Relaxed crystal structures

Ti2AgN (P4/nmm), relaxed in r2SCAN:
{"group": "P4/nmm", "origin": 2, "cell": {"a": 2.964, "c": 12.306}, "sites": [["Ti", "2c", 0.25, 0.25, 0.0795], ["N", "2c", 0.25, 0.25, 0.9095], ["Ti", "2c", 0.25, 0.25, 0.7456], ["Ag", "2c", 0.25, 0.25, 0.4183]]}

Ti2SnN (Pmmn), relaxed in r2SCAN:
{"group": "Pmmn", "origin": 2, "cell": {"a": 3.045, "b": 4.136, "c": 9.616}, "sites": [["Ti", "2a", 0.25, 0.25, 0.0648], ["Ti", "2a", 0.25, 0.25, 0.7664], ["Sn", "2a", 0.25, 0.25, 0.3832], ["N", "2b", 0.25, 0.75, 0.0838]]}

Ti2BiN (Pmmn), relaxed in r2SCAN:
{"group": "Pmmn", "origin": 2, "cell": {"a": 3.096, "b": 4.13, "c": 10.919}, "sites": [["Ti", "2a", 0.25, 0.25, 0.0584], ["Ti", "2a", 0.25, 0.25, 0.798], ["Bi", "2a", 0.25, 0.25, 0.3463], ["N", "2b", 0.25, 0.75, 0.0723]]}

Ti2BiN (Cmcm), relaxed in r2SCAN:
{"group": "Cmcm", "cell": {"a": 3.092, "b": 22.096, "c": 4.135}, "sites": [["Ti", "4c", 0, 0.1503, 0.25], ["Ti", "4c", 0, 0.2788, 0.25], ["Bi", "4c", 0, 0.4214, 0.25], ["N", "4c", 0, 0.7141, 0.25]]}

Ti2InN (P-3m1), relaxed in r2SCAN:
{"group": "P-3m1", "cell": {"a": 3.07, "c": 56.53}, "sites": [["Ti", "2d", "1/3", "2/3", 0.0216], ["N", "2c", 0, 0, 0.0417], ["Ti", "2d", "2/3", "1/3", 0.0612], ["In", "2d", "1/3", "2/3", 0.1035], ["Ti", "2d", "2/3", "1/3", 0.1458], ["N", "2c", 0, 0, 0.1654], ["Ti", "2d", "1/3", "2/3", 0.1852], ["In", "2d", "2/3", "1/3", 0.2275], ["Ti", "2d", "1/3", "2/3", 0.2697], ["N", "2c", 0, 0, 0.2894], ["Ti", "2d", "2/3", "1/3", 0.3091], ["In", "2d", "1/3", "2/3", 0.3514], ["Ti", "2d", "2/3", "1/3", 0.3937], ["N", "2c", 0, 0, 0.4134], ["Ti", "2d", "1/3", "2/3", 0.4335], ["In", "2d", "2/3", "1/3", 0.4755]]}

Ti2InN (R-3m), relaxed in r2SCAN:
{"group": "R-3m", "cell": {"a": 3.083, "c": 43.015}, "sites": [["Ti", "6c", 0, 0, 0.0867], ["Ti", "6c", 0, 0, 0.1951], ["In", "6c", 0, 0, 0.3022], ["N", "6c", 0, 0, 0.4451]]}

Ti2InN (R-3m), relaxed in r2SCAN:
{"group": "R-3m", "cell": {"a": 3.071, "c": 169.454}, "sites": [["Ti", "6c", 0, 0, 0.3405], ["N", "6c", 0, 0, 0.0139], ["Ti", "6c", 0, 0, 0.6871], ["In", "6c", 0, 0, 0.3678], ["Ti", "6c", 0, 0, 0.7153], ["N", "6c", 0, 0, 0.0552], ["Ti", "6c", 0, 0, 0.3951], ["In", "6c", 0, 0, 0.7425], ["Ti", "6c", 0, 0, 0.4233], ["N", "6c", 0, 0, 0.0966], ["Ti", "6c", 0, 0, 0.7698], ["In", "6c", 0, 0, 0.4506], ["Ti", "6c", 0, 0, 0.798], ["N", "6c", 0, 0, 0.138], ["Ti", "6c", 0, 0, 0.4778], ["In", "6c", 0, 0, 0.8253]]}
